Relaxed structures from a DFT study of the reaction N2* → 2 N* on Rh(111) precovered with 9.9 O per nm²

They can include metastable forms and reference structures, such as a clean host or a free molecule. Learned potentials proposed many of the starting structures, and made any amorphous part.

A slab (O10Rh64), relaxed in rev-vdW-DF2 with the first 32 atoms held:
74
Lattice="10.7803 0 0 -5.3901 9.336 0 0 0 22.5" pbc="T T F"
Rh 0 1.556 6
Rh 2.695 1.556 6
Rh 5.39 1.556 6
Rh 8.085 1.556 6
Rh -1.347 3.89 6
Rh 1.347 3.89 6
Rh 4.043 3.89 6
Rh 6.738 3.89 6
Rh -2.695 6.224 6
Rh 0 6.224 6
Rh 2.695 6.224 6
Rh 5.39 6.224 6
Rh -4.043 8.558 6
Rh -1.348 8.558 6
Rh 1.348 8.558 6
Rh 4.043 8.558 6
Rh 1.347 0.778 8.2
Rh 4.043 0.778 8.2
Rh 6.738 0.778 8.2
Rh 9.433 0.778 8.2
Rh 0 3.112 8.2
Rh 2.695 3.112 8.2
Rh 5.39 3.112 8.2
Rh 8.085 3.112 8.2
Rh -1.347 5.446 8.2
Rh 1.347 5.446 8.2
Rh 4.043 5.446 8.2
Rh 6.738 5.446 8.2
Rh -2.695 7.78 8.2
Rh 0 7.78 8.2
Rh 2.695 7.78 8.2
Rh 5.39 7.78 8.2
Rh 0.001 4.66 10.326
Rh 1.361 2.335 10.364
Rh 4.05 2.344 10.371
Rh 6.736 2.343 10.373
Rh 9.425 2.336 10.363
Rh 2.704 4.672 10.378
Rh 5.389 4.682 10.361
Rh 8.08 4.67 10.376
Rh -1.337 7 10.392
Rh 1.339 7.003 10.399
Rh 4.039 6.994 10.386
Rh 6.741 6.993 10.382
Rh -2.707 9.334 10.357
Rh 0.003 9.332 10.381
Rh 2.708 9.335 10.355
Rh 5.394 9.318 10.374
Rh -0.005 1.61 12.509
Rh 2.615 1.598 12.575
Rh 8.163 1.605 12.577
Rh -1.352 3.813 12.572
Rh 1.339 3.812 12.576
Rh 4.006 3.876 12.642
Rh 6.753 3.877 12.638
Rh -0.007 6.196 12.649
Rh -4.056 8.634 12.637
Rh -1.324 8.574 12.629
Rh 1.311 8.574 12.625
Rh 4.041 8.635 12.637
Rh 5.381 1.577 12.693
Rh -2.674 6.217 12.727
Rh 2.654 6.216 12.737
Rh 5.38 6.282 12.835
O 3.912 0.831 13.828
O 6.863 0.836 13.819
O -1.305 5.285 13.849
O -2.669 7.858 13.85
O 5.383 3.13 13.854
O 1.288 5.288 13.855
O 3.98 5.384 13.894
O 6.787 5.385 13.89
O 2.655 7.862 13.851
O 5.381 7.99 13.907
